Relaxed surfaces of CuHg2BSe4 (I-4)

Miller indices refer to the conventional cell with roughly a = 5.8 Å, c = 10.9 Å. A slab's termination, or an adsorbate's site, needn't be the most stable one. Unless it was free, the lattice is the bulk crystal's, which may come from another functional.

A (102) slab (4 B, 4 Cu, 8 Hg and 16 Se atoms), relaxed in RPBE with the first 16 atoms held:
32
Lattice="5.9069 0 0 0 16.1785 0 0 0 20.7525" pbc="T T F"
Se 4.602 15.991 9.088
Cu 2.953 1.619 9.446
Se 4.028 3.845 9.413
B 2.953 5.664 9.446
Hg 2.953 9.709 9.446
Hg 2.953 13.753 9.446
Se 4.259 7.315 9.637
Se 4.832 11.684 9.647
Se 1.648 5.745 11.106
Se 1.075 9.778 11.43
Hg 0 3.507 11.464
Cu 0 7.552 11.464
B 0 11.597 11.464
Hg 0 15.641 11.464
Se 1.879 1.438 11.665
Se 1.305 13.247 11.655
Se 1.64 10.044 7.036
Se 1.234 14.199 7.285
Se 1.428 1.26 7.471
Se 2.019 5.748 7.6
Hg 0.258 8.016 7.849
Hg 0.408 3.679 7.91
Cu 0.579 11.958 7.899
B 0.38 15.837 8.005
Cu 3.36 13.581 12.864
B 3.356 1.293 12.987
Hg 3.334 9.522 13.012
Hg 3.464 5.351 13.122
Se 4.836 11.749 13.235
Se 4.121 15.754 13.578
Se 4.816 7.463 13.723
Se 4.309 2.86 13.756

A (102) slab (4 B, 4 Cu, 8 Hg and 16 Se atoms), relaxed in RPBE with the first 16 atoms held:
32
Lattice="5.9069 0 0 0 16.1785 0 0 0 20.7525" pbc="T T F"
Se 4.309 2.86 5.746
Se 4.816 7.463 5.779
Se 4.121 15.754 5.925
Se 4.836 11.749 6.268
Hg 3.464 5.351 6.381
B 3.356 1.293 6.515
Hg 3.334 9.522 6.49
Cu 3.36 13.581 6.638
Se 1.879 1.438 7.838
Se 1.305 13.247 7.848
Hg 0 3.507 8.039
Cu 0 7.552 8.039
B 0 11.597 8.039
Hg 0 15.641 8.039
Se 1.075 9.778 8.072
Se 1.648 5.745 8.397
Se 4.169 7.348 9.897
Se 4.867 11.626 9.882
Se 4.043 3.808 10.1
B 2.922 5.646 10.115
Hg 2.918 13.525 10.1
Cu 2.92 1.649 10.19
Hg 2.744 9.805 10.306
Se 4.609 15.932 10.399
B 0.374 15.808 11.485
Hg 0.398 3.632 11.624
Hg 0.128 7.967 11.692
Cu 0.557 11.952 11.684
Se 1.973 5.726 11.937
Se 1.405 1.222 12.097
Se 1.262 14.182 12.231
Se 1.467 9.991 12.656

A (102) slab with H added as an adsorbate (4 B, 4 Cu, 1 H, 8 Hg and 16 Se atoms), relaxed in RPBE with the first 16 atoms held:
33
Lattice="5.9069 0 0 0 16.1785 0 0 0 20.7525" pbc="T T F"
Se 1.64 10.044 5.786
Se 1.234 14.199 6.035
Se 1.428 1.26 6.221
Se 2.019 5.748 6.35
Hg 0.258 8.016 6.599
Cu 0.579 11.958 6.649
Hg 0.408 3.679 6.66
B 0.38 15.837 6.755
Se 4.602 15.991 7.838
Cu 2.953 1.619 8.196
Se 4.028 3.845 8.163
B 2.953 5.664 8.196
Hg 2.953 9.709 8.196
Hg 2.953 13.753 8.196
Se 4.259 7.315 8.387
Se 4.832 11.684 8.397
Se 1.62 5.733 9.861
Se 1.788 1.413 10.29
Se 1.086 9.831 10.271
B 5.885 11.674 10.25
Se 1.27 13.368 10.335
Hg 5.766 3.358 10.362
Cu 5.822 7.572 10.411
Hg 5.73 15.709 10.621
Cu 3.256 13.643 11.666
Hg 3.313 9.582 11.826
Hg 3.356 5.403 11.911
Se 4.795 11.848 11.991
B 2.81 1.405 12.116
Se 4.177 2.953 12.536
Se 3.902 15.818 12.467
Se 4.734 7.52 12.584
H 1.99 1.454 13

A (102) slab with H added as an adsorbate (4 B, 4 Cu, 1 H, 8 Hg and 16 Se atoms), relaxed in RPBE with the first 16 atoms held:
33
Lattice="5.9069 0 0 0 16.1785 0 0 0 20.7525" pbc="T T F"
Se 4.309 2.86 5.746
Se 4.816 7.463 5.779
Se 4.121 15.754 5.925
Se 4.836 11.749 6.268
Hg 3.464 5.351 6.381
B 3.356 1.293 6.515
Hg 3.334 9.522 6.49
Cu 3.36 13.581 6.638
Se 1.879 1.438 7.838
Se 1.305 13.247 7.848
Hg 0 3.507 8.039
Cu 0 7.552 8.039
B 0 11.597 8.039
Hg 0 15.641 8.039
Se 1.075 9.778 8.072
Se 1.648 5.745 8.397
Se 4.799 11.752 9.83
Se 4.156 7.339 9.88
Se 4.055 3.776 10.113
B 2.936 5.607 10.103
Hg 2.781 13.848 10.209
Cu 2.854 1.595 10.255
Hg 2.818 9.897 10.308
Se 4.581 15.967 10.299
Hg 0.183 7.842 11.623
Hg 0.451 3.532 11.703
Cu 0.437 11.867 11.679
Se 1.982 5.692 11.928
B 5.867 15.793 11.954
Se 1.385 1.147 12.128
Se 1.127 14.075 12.278
Se 1.43 9.927 12.592
H 5.141 15.85 12.914

A (102) slab (4 B, 4 Cu, 8 Hg and 16 Se atoms), relaxed in RPBE with the first 16 atoms held:
32
Lattice="5.9069 0 0 0 16.1785 0 0 0 20.7525" pbc="T T F"
Se 1.64 10.044 5.786
Se 1.234 14.199 6.035
Se 1.428 1.26 6.221
Se 2.019 5.748 6.35
Hg 0.258 8.016 6.599
Cu 0.579 11.958 6.649
Hg 0.408 3.679 6.66
B 0.38 15.837 6.755
Se 4.602 15.991 7.838
Cu 2.953 1.619 8.196
Se 4.028 3.845 8.163
B 2.953 5.664 8.196
Hg 2.953 9.709 8.196
Hg 2.953 13.753 8.196
Se 4.259 7.315 8.387
Se 4.832 11.684 8.397
Se 1.665 5.857 9.863
Hg 0.043 3.666 10.199
Se 1.733 1.41 10.32
Se 1.027 9.807 10.266
B 5.864 11.64 10.261
Se 1.317 13.286 10.371
Hg 5.692 15.437 10.417
Cu 5.448 7.821 10.52
B 3.203 1.396 11.645
Cu 3.323 13.675 11.655
Hg 3.375 5.4 11.913
Hg 3.246 9.625 11.856
Se 4.792 11.836 12.016
Se 4.222 2.915 12.422
Se 3.941 15.876 12.401
Se 4.604 7.529 12.74

A (001) slab (3 B, 3 Cu, 6 Hg and 12 Se atoms), relaxed in r2SCAN+rVV10 with the first 10 atoms held:
24
Lattice="5.7524 0 0 0 5.7524 0 0 0 30.1776" pbc="T T F"
Hg 0 0 12.416
Cu 2.876 2.876 12.416
Se 4.465 1.818 13.85
Se 1.288 3.934 13.85
Hg 2.876 0 15.089
B 0 2.876 15.089
Se 1.058 1.589 16.328
Se 4.695 4.164 16.328
Cu 0 0 17.762
Hg 2.876 2.876 17.762
Cu 0 0 8.311
Se 3.88 1.207 8.459
Se 1.873 4.546 8.459
Hg 0 2.876 9.406
B 2.876 0 9.844
Se 1.774 1.295 11.03
Se 3.978 4.457 11.03
Se 4.144 1.014 19.232
Se 1.609 4.739 19.232
Hg 0 2.876 20.312
B 2.876 0 20.525
Se 1.998 1.391 21.812
Se 3.754 4.362 21.812
Hg 0 0 22.176

A (323) slab (8 B, 8 Cu, 16 Hg and 32 Se atoms), relaxed in r2SCAN+rVV10 with the first 24 atoms held:
64
Lattice="10.5501 0 0 -3.8494 11.5146 0 0 0 26.1535" pbc="T T F"
B 4.134 9.612 11.074
Se 3.421 7.694 11.429
Hg 0.428 10.854 11.439
Se 6.104 9.648 11.732
Hg 0.57 0.583 11.803
Se -0.684 8.508 11.967
Se 2.993 11.024 12.082
Cu 7.414 1.825 12.167
B 3.707 3.068 12.531
Se 2.993 1.15 12.886
Hg 0 4.311 12.895
Se 5.676 3.104 13.188
Hg 6.843 5.553 13.259
Se 9.438 1.964 13.423
Se 2.565 4.48 13.538
Cu 3.137 6.796 13.623
B -0.57 8.039 13.987
Se -1.284 6.121 14.342
Hg 6.273 9.282 14.351
Se 1.399 8.075 14.645
Hg 2.566 10.524 14.715
Se 5.161 6.935 14.88
Se -1.712 9.451 14.994
Cu 2.709 0.252 15.079
Hg -0.674 6.546 7.444
Se 8.104 4.826 7.577
Se 1.683 7.326 7.682
Se 1.202 1.135 8.355
Se -2.277 9.231 8.401
Cu 1.744 9.483 8.447
B -1.563 10.983 8.57
Hg 9.515 0.054 8.702
Se 0.401 11.333 8.696
Se 4.049 9.723 9.034
Hg 5.505 2.091 9.539
B 8.427 4.468 9.536
Se 7.98 2.482 9.908
Cu 1.293 2.831 9.925
Se -0.149 4.637 10.238
Hg 0.92 7.369 10.216
Hg 4.846 5.845 10.35
Se 3.515 3.511 10.51
Se 7.376 5.959 10.63
Cu -2.718 8.353 10.615
B 9.665 1.538 15.428
Se 4.996 11.128 15.741
Hg 5.654 3.178 15.811
Hg 1.845 3.968 16.243
Se 4.718 0.432 16.349
Se 0.957 1.44 16.264
Se 8.467 3.033 16.327
Cu -1.572 5.525 16.657
B 5.243 6.525 16.929
Se 4.408 4.673 17.411
Hg 1.764 7.382 17.392
Hg -1.886 8.324 17.456
Cu 4.074 10.165 17.643
Se 0.384 5.323 17.925
Se 7.089 6.367 17.855
B 1.075 10.884 18
Hg 7.522 1.56 18.074
Se 4.187 7.884 18.083
Se 0.045 9.455 18.783
Se 2.59 11.198 19.276

A (231) slab (14 B, 14 Cu, 28 Hg and 56 Se atoms), relaxed in r2SCAN+rVV10 with the first 44 atoms held:
112
Lattice="13.4348 0 0 -1.1196 16.6886 0 0 0 25.1857" pbc="T T F"
Hg 0.672 11.401 10.62
Hg 7.389 11.401 10.62
B 3.359 1.487 11.015
B 10.076 1.487 11.015
Se 2.652 7.568 11.197
Se 9.369 7.568 11.197
Se 4.918 10.64 11.199
Se 11.636 10.64 11.199
Se 1.368 0.974 11.311
Se 8.086 0.974 11.311
Cu 4.926 8.262 11.409
Cu 11.643 8.262 11.409
Hg -0.224 15.036 11.804
Hg 6.493 15.036 11.804
Se 4.049 13.865 11.931
Se 10.766 13.865 11.931
Hg 2.463 5.122 12.198
Hg 9.18 5.122 12.198
B 4.03 11.897 12.593
B 10.748 11.897 12.593
Se 4.443 1.289 12.775
Se 11.161 1.289 12.775
Se -0.008 4.361 12.777
Se 6.709 4.361 12.777
Se 2.04 11.384 12.889
Se 8.757 11.384 12.889
Cu 0 1.983 12.987
Cu 6.717 1.983 12.987
Hg 1.567 8.757 13.382
Hg 8.285 8.757 13.382
Se 5.84 7.586 13.509
Se 12.557 7.586 13.509
Hg 3.135 15.532 13.776
Hg 9.852 15.532 13.776
B 5.822 5.618 14.171
B 12.539 5.618 14.171
Se 5.115 11.699 14.353
Se 11.832 11.699 14.353
Se 0.664 14.77 14.355
Se 7.381 14.77 14.355
Se 3.831 5.105 14.467
Se 10.549 5.105 14.467
Cu 0.672 12.393 14.565
Cu 7.389 12.393 14.565
Se -0.516 15.837 7.013
Se 6.342 15.821 7.018
Se 0.03 3.505 7.837
Se 6.764 3.427 7.863
Se 2.229 6.586 7.866
Se 8.932 6.583 7.862
Se 4.271 13.563 7.874
Se 10.917 13.553 7.897
Hg 1.572 16.642 8.073
B -0.74 14.302 8.225
B 6.048 14.365 8.234
Hg 4.613 6.991 8.345
Hg 11.319 7.025 8.291
Se 1.544 9.786 8.644
Se 8.236 9.776 8.637
Hg 7.507 1.078 8.695
Cu 1.956 4.367 8.769
Cu 8.682 4.372 8.771
Hg 3.672 11.314 8.949
Hg 10.356 11.274 8.981
Hg 13.136 1.264 9.109
B 1.639 7.87 9.399
B 8.346 7.86 9.402
Se 10.781 0.283 9.512
Se 0.701 13.829 9.503
Se 7.439 13.845 9.563
Se 4.494 0.35 9.699
Cu 3.142 14.592 9.781
Cu 9.795 14.605 9.821
Se -0.262 7.229 9.911
Se 6.475 7.172 9.945
Hg 6.129 4.115 10.237
Hg 12.834 4.318 10.22
Se 3.424 3.465 10.351
Se 10.161 3.482 10.361
Se 0.924 1.295 15.079
Se 7.647 1.273 15.054
Hg 10.18 2.313 15.056
Hg 3.418 2.366 15.086
Cu 8.905 6.413 15.5
Hg 5.088 9.194 15.487
Hg 11.826 9.205 15.488
Cu 2.259 6.314 15.783
B -0.185 16.023 15.8
B 6.527 16.015 15.799
Se 2.492 8.683 15.921
Se 0.048 5.563 15.982
Se 6.782 5.569 15.969
Se 9.228 8.699 15.955
Hg 3.544 12.899 16.1
Hg 10.268 12.922 16.104
Se 4.499 15.433 16.082
Se 11.216 15.453 16.087
Hg 6.37 3.061 16.512
Hg 13.035 3.071 16.545
B 1.225 9.949 16.812
B 7.935 9.961 16.813
Se 1.344 11.913 16.917
Se 8.066 11.924 16.916
Cu 3.908 0.004 17.098
Cu 10.616 0.031 17.102
Se 0.769 15.734 17.519
Se 7.478 15.751 17.524
Se 4.209 2.24 17.603
Se 10.849 2.278 17.589
Se -0.335 9.285 17.723
Se 6.365 9.308 17.716
Hg 3.397 5.529 18.046

A (321) slab (7 B, 7 Cu, 14 Hg and 28 Se atoms), relaxed in r2SCAN+rVV10 with the first 22 atoms held:
56
Lattice="6.7174 0 0 1.1196 16.6886 0 0 0 25.5802" pbc="T T F"
Hg 1.12 15.697 11.015
Se 3.591 14.753 11.165
Se 6.529 1.637 11.289
Se 4.677 8.331 11.428
B 2.687 8.923 11.409
Cu 4.254 2.148 11.804
Se 2.669 10.97 11.756
Hg 6.941 12.062 12.198
Hg 1.791 5.287 12.593
Se 4.262 4.343 12.743
Se 1.602 7.916 12.866
Se 6.469 14.61 13.006
B 4.478 15.202 12.987
Se 3.341 0.56 13.334
Cu 6.046 8.427 13.382
Hg 0.896 1.652 13.776
Hg 3.583 11.566 14.171
Se 6.054 10.622 14.32
Se 3.394 14.195 14.444
Se 0.423 4.2 14.584
B 5.15 4.792 14.565
Se 5.132 6.839 14.912
Se 5.661 14.892 7.505
Se 0.217 1.753 8.023
Hg 5.011 3.434 8
Se 4.188 5.803 7.972
Cu 7.676 16.098 8.313
Se 1.792 13.764 8.528
B 6.579 13.519 8.628
Cu 2.264 6.151 9.225
Hg 4.411 16.394 9.166
Se 2.062 8.535 9.473
Se 5.605 12.136 9.633
Se 2.978 2.156 9.786
B 0.962 2.528 9.812
Hg 6.438 9.492 9.857
Cu 3.254 12.608 10.091
Se 0.769 4.6 10.152
Hg 4.885 5.772 10.521
Cu 1.07 14.548 15.019
Hg 2.77 7.939 15.542
Hg 4.288 1.102 15.739
Se 0.141 0.158 15.964
Se 4.016 3.836 16.036
Se 2.238 10.494 16.229
B 6.955 11.053 16.153
Cu 1.691 4.799 16.4
Hg 5.009 14.264 16.506
Se 7.205 13.048 16.765
B 1.403 0.745 17.372
Hg 6.031 3.429 17.507
Hg 6.786 8.023 17.493
Se 5.683 10.22 17.512
Se 2.003 6.51 17.841
Se 4.226 16.535 17.816
Se 1.262 2.294 18.534

A (211) slab (5 B, 5 Cu, 10 Hg and 20 Se atoms), relaxed in r2SCAN+rVV10 with the first 16 atoms held:
40
Lattice="6.7174 0 0 -0.6717 10.5287 0 0 0 26.0907" pbc="T T F"
Se 6.529 0.987 10.931
Hg 5.15 5.186 10.892
Cu 4.254 1.414 11.517
Se 4.677 7.583 12.072
B 2.687 8.172 12.142
Se 4.262 3.444 12.774
Hg 1.791 4.4 12.768
Se 2.669 10.144 12.792
Hg 0.896 0.629 13.393
Se 1.602 6.958 13.432
Cu 6.046 7.386 14.018
Se 0.423 3.026 14.574
B 5.15 3.614 14.644
Se 5.132 5.587 15.294
Se 6.054 9.415 15.275
Hg 3.583 10.372 15.269
Se 0.245 6.299 6.999
Se 0.263 1.845 7.713
B 5.322 6.927 7.744
Se 5.124 8.89 7.723
Hg 5.269 3.595 7.811
Se 3.917 5.651 8.389
Cu 1.57 5.975 8.943
Hg 3.065 10.006 8.854
Se 2.994 1.856 9.507
B 0.944 2.146 9.597
Se 0.854 4.153 10.301
Se 1.815 7.987 10.277
Hg 6.116 9.009 10.261
Hg 2.527 6.098 15.809
Se 3.963 2.468 15.917
Cu 1.589 2.867 16.664
Se 2.146 8.778 16.823
B 0.279 9.574 17.174
Hg 5.811 1.828 17.473
Hg -0.322 6.13 17.576
Se 1.853 4.819 17.96
Se 1.293 0.878 18.075
Cu 3.949 8.835 18.121
Se 6.081 8.47 18.676

A (211) slab (10 B, 10 Cu, 20 Hg and 40 Se atoms), relaxed in r2SCAN+rVV10 with the first 26 atoms held:
80
Lattice="10.5501 0 0 0.8554 13.4075 0 0 0 26.6459" pbc="T T F"
Hg 5.275 1.234 11.447
Hg 5.703 7.938 11.447
Se 0.997 0.126 11.486
Se 1.424 6.829 11.486
Cu 1.568 2.368 12.072
Cu 1.996 9.072 12.072
Se 7.698 1.553 12.628
Se 8.126 8.257 12.628
B 8.412 3.502 12.698
B 8.839 10.206 12.698
Se 3.593 2.231 13.329
Se 10.381 3.394 13.348
Hg 4.705 4.636 13.323
Se 4.021 8.935 13.329
Se 10.809 10.098 13.348
Hg 5.132 11.34 13.323
Hg 0.998 5.77 13.948
Hg 1.426 12.474 13.948
Se 7.27 4.662 13.987
Se 7.697 11.365 13.987
Cu 7.414 0.2 14.574
Cu 7.841 6.904 14.574
Se 3.421 6.089 15.129
Se 3.849 12.793 15.129
B 3.707 1.334 15.199
B 4.134 8.038 15.199
Se 8.839 2.206 7.393
Se 6.682 6.121 7.499
Se 8.065 12.762 7.948
Cu 10.463 0.779 8.107
B 7.266 1.234 8.169
Se 2.269 6.329 8.25
Se 2.725 13.01 8.231
B 7.435 7.705 8.262
Se 9.405 7.737 8.257
Hg 4.158 7.892 8.322
Hg 3.568 1.438 8.513
Se 5.857 2.459 8.915
Se 6.256 9.184 8.919
Hg 10.199 3.304 9.396
Cu 6.285 4.797 9.432
Hg 10.609 9.736 9.408
Cu 6.71 11.56 9.446
Se 2.496 10.301 10.037
Se 2.103 3.606 10.072
B 2.544 5.661 10.14
B 2.907 12.31 10.184
Se 8.256 4.403 10.824
Se 4.534 5.595 10.837
Hg 9.447 6.775 10.831
Se 8.682 11.061 10.848
Se 4.924 12.299 10.807
Hg 9.869 13.381 10.938
Se 9.511 0.083 15.784
Hg 10.724 9.168 15.845
Se 5.63 1.14 15.941
Hg 10.202 2.65 15.876
Se 9.874 6.661 15.873
Se 6.081 7.908 15.884
Se 2.544 2.622 16.354
Se 2.972 9.3 16.404
Hg 6.722 10.461 16.36
Hg 6.567 3.557 16.565
Cu 3.15 4.891 17.198
Cu 3.479 11.645 17.209
Se 9.408 10.819 17.43
B 10.363 12.64 17.733
Se 9.09 3.86 17.814
B 9.925 5.728 17.777
Hg 1.814 0.879 17.956
Hg 2.252 7.506 17.983
Hg 6.582 6.542 18.228
Se 5.062 4.547 18.507
Se 5.417 11.182 18.487
Hg 7.113 13.006 18.533
Se 1.23 5.364 18.649
Cu 9.474 8.938 18.608
Se 1.606 12.175 18.659
Se 8.519 0.511 18.948
Se 8.943 6.857 19.222

A (211) slab (14 B, 14 Cu, 28 Hg and 56 Se atoms), relaxed in r2SCAN+rVV10 with the first 26 atoms held:
112
Lattice="10.5501 0 0 0.8554 13.4075 0 0 0 31.6482" pbc="T T F"
Hg 0.998 5.77 13.948
Hg 1.426 12.474 13.948
Se 7.27 4.662 13.987
Se 7.697 11.365 13.987
Cu 7.414 0.2 14.574
Cu 7.841 6.904 14.574
Se 3.421 6.089 15.129
Se 3.849 12.793 15.129
B 3.707 1.334 15.199
B 4.134 8.038 15.199
Se 9.438 0.063 15.83
Se 5.676 1.227 15.849
Hg 10.55 2.468 15.824
Se 9.866 6.767 15.83
Se 6.104 7.93 15.849
Hg 10.978 9.172 15.824
Hg 6.843 3.602 16.449
Hg 7.271 10.306 16.449
Se 2.565 2.494 16.489
Se 2.993 9.197 16.489
Cu 3.137 4.736 17.075
Cu 3.564 11.44 17.075
Se 9.266 3.921 17.63
Se 9.694 10.625 17.63
B 9.98 5.87 17.7
B 10.407 12.574 17.7
Se 9.123 2.509 7.289
Se 6.776 6.323 7.517
B 7.455 1.662 7.943
Se 5.92 2.864 7.928
Cu 0.168 1.057 8.078
Se 2.399 6.41 8.274
B 7.556 7.881 8.311
Se 9.528 7.86 8.3
Hg 4.301 7.975 8.345
Se 8.335 13.146 8.292
Se 2.911 13.167 8.269
Hg 3.911 1.454 8.419
Se 6.36 9.342 8.97
Cu 6.367 4.795 9.344
Hg 10.332 3.437 9.549
Hg 10.701 9.821 9.561
Cu 6.863 11.7 9.586
Se 2.3 3.618 9.998
Se 2.646 10.394 9.968
B 2.703 5.665 10.127
B 3.021 12.413 10.202
Hg 9.231 0.037 10.271
Se 8.27 4.446 10.808
Se 4.692 5.639 10.805
Hg 9.599 6.776 10.787
Se 8.785 11.121 10.942
Se 5.023 12.484 10.857
Se 0.977 0.136 11.471
Se 1.566 6.758 11.519
Hg 5.786 8.035 11.557
Cu 1.508 2.434 11.912
Cu 1.968 9.116 11.878
Hg 5.422 1.22 12.001
Se 7.913 1.501 12.482
Se 8.215 8.216 12.612
B 8.404 3.526 12.69
B 8.869 10.198 12.743
Se 10.378 3.398 13.314
Hg 4.714 4.704 13.293
Se 3.968 8.951 13.316
Se 10.855 10.072 13.339
Hg 5.137 11.313 13.31
Se 3.484 2.303 13.37
Se 5.182 4.645 18.267
Se 5.635 11.369 18.26
Se 1.835 12.455 18.337
Hg 6.05 0.3 18.386
Se 1.395 5.746 18.356
Hg 6.287 7.064 18.352
Hg 2.47 8.188 18.942
Hg 2.09 1.448 18.968
Se 8.865 7.119 18.963
Se 8.507 0.216 19.125
Cu 8.987 2.512 19.575
Cu 9.405 9.422 19.694
Se 4.542 1.777 20.045
B 5.281 3.715 20.114
Se 4.948 8.549 20.067
B 5.757 10.493 20.133
Se 7.227 3.599 20.799
Se 0.955 9.204 20.83
Se 0.447 2.365 20.897
Hg 1.347 4.863 20.868
Hg 1.606 11.798 20.859
Se 7.605 10.236 21.008
Se 4.141 4.988 21.35
Hg 7.884 6.177 21.265
Se 4.553 11.768 21.283
Hg 8.479 12.49 22.017
Cu 4.313 0.601 22.131
Cu 4.64 7.38 22.143
Se 10.576 6.505 22.446
B 0.489 1.426 22.795
B 0.976 8.329 22.758
Hg 3.408 3.18 22.913
Hg 3.834 10.015 22.882
Se 11.092 12.941 22.861
Hg 7.672 2.347 23.147
Se 6.559 6.776 23.414
Se 2.357 1.067 23.629
Cu 10.587 4.623 23.629
Se 2.795 7.906 23.649
Hg 8.283 8.546 23.635
Se 6.092 0.42 23.659
Se 10.496 9.582 23.982
Se 10.03 2.542 24.223
